Relaxed crystal structures

Y3Ge3Si2 (P-62m), relaxed in r2SCAN:
{"group": "P-62m", "cell": {"a": 6.811, "c": 4.151}, "sites": [["Y", "3f", 0.3554, 0, 0], ["Ge", "3g", 0.7204, 0, 0.5], ["Si", "2d", "1/3", "2/3", 0.5]]}

Y3Ir2Ge3 (Cmcm), relaxed in r2SCAN:
{"group": "Cmcm", "cell": {"a": 4.296, "b": 10.481, "c": 14.301}, "sites": [["Y", "8f", 0, 0.415, 0.1099], ["Y", "4c", 0, 0.1409, 0.25], ["Ir", "8f", 0, 0.7002, 0.1018], ["Ge", "8f", 0, 0.1253, 0.0356], ["Ge", "4c", 0, 0.8411, 0.25]]}

Lu3Ir2Ge3 (Cmcm), relaxed in r2SCAN:
{"group": "Cmcm", "cell": {"a": 4.254, "b": 10.222, "c": 14.007}, "sites": [["Lu", "8f", 0, 0.4156, 0.1104], ["Lu", "4c", 0, 0.1433, 0.25], ["Ir", "8f", 0, 0.7001, 0.1027], ["Ge", "8f", 0, 0.1221, 0.0352], ["Ge", "4c", 0, 0.8474, 0.25]]}

Hf3Os2Ge3 (Cmcm), relaxed in r2SCAN:
{"group": "Cmcm", "cell": {"a": 4.049, "b": 10.344, "c": 13.166}, "sites": [["Hf", "8f", 0, 0.4216, 0.1132], ["Hf", "4c", 0, 0.1518, 0.25], ["Os", "8f", 0, 0.7243, 0.0836], ["Ge", "8f", 0, 0.1033, 0.0475], ["Ge", "4c", 0, 0.8526, 0.25]]}

Hf3Pt2Ge3 (Cmcm), relaxed in r2SCAN:
{"group": "Cmcm", "cell": {"a": 4.036, "b": 10.25, "c": 13.459}, "sites": [["Hf", "8f", 0, 0.4336, 0.1205], ["Hf", "4c", 0, 0.1434, 0.25], ["Pt", "8f", 0, 0.7221, 0.101], ["Ge", "8f", 0, 0.1084, 0.0401], ["Ge", "4c", 0, 0.8697, 0.25]]}

Hf3Nb2Ge3 (P63/mcm), relaxed in r2SCAN:
{"group": "P6_3/mcm", "cell": {"a": 7.873, "c": 5.398}, "sites": [["Hf", "6g", 0.2554, 0, 0.25], ["Nb", "4d", "1/3", "2/3", 0], ["Ge", "6g", 0.6101, 0, 0.25]]}

Hf3Zr2Ge3 (P63/mcm), relaxed in r2SCAN:
{"group": "P6_3/mcm", "cell": {"a": 8.015, "c": 5.555}, "sites": [["Hf", "6g", 0.2527, 0, 0.25], ["Zr", "4d", "1/3", "2/3", 0], ["Ge", "6g", 0.6132, 0, 0.25]]}

Hf2Zr3Ge3 (P63/mcm), relaxed in r2SCAN:
{"group": "P6_3/mcm", "cell": {"a": 8.031, "c": 5.585}, "sites": [["Zr", "6g", 0.2534, 0, 0.25], ["Hf", "4d", "1/3", "2/3", 0], ["Ge", "6g", 0.6101, 0, 0.25]]}

Nb5Ge3 (I4/mcm), relaxed in r2SCAN:
{"group": "I4/mcm", "cell": {"a": 10.188, "c": 5.138}, "sites": [["Nb", "4b", 0, 0.5, 0.25], ["Nb", "16k", 0.0758, 0.2222, 0], ["Ge", "4a", 0, 0, 0.25], ["Ge", "8h", 0.1654, 0.6654, 0]]}

Nb3W2Ge3 (C2/m), relaxed in r2SCAN:
{"group": "I2/m", "cell": {"a": 9.996, "b": 5.098, "c": 10.037, "beta": 89.85}, "sites": [["W", "4h", 0, 0.2497, 0.5], ["W", "4i", 0.0753, 0, 0.2273], ["Nb", "4i", 0.7743, 0, 0.0763], ["Nb", "4i", 0.4273, 0, 0.7261], ["Nb", "4i", 0.7275, 0, 0.5796], ["Ge", "4g", 0, 0.248, 0], ["Ge", "4i", 0.1653, 0, 0.6647], ["Ge", "4i", 0.3312, 0, 0.1644]]}

Hf3Zr2Ge3 (Cmcm), relaxed in r2SCAN:
{"group": "Cmcm", "cell": {"a": 13.823, "b": 8.032, "c": 5.568}, "sites": [["Hf", "8e", 0.333, 0, 0], ["Hf", "4c", 0, 0.2565, 0.25], ["Zr", "8g", 0.1256, 0.8735, 0.25], ["Ge", "4c", 0, 0.6088, 0.25], ["Ge", "8g", 0.3059, 0.6951, 0.25]]}
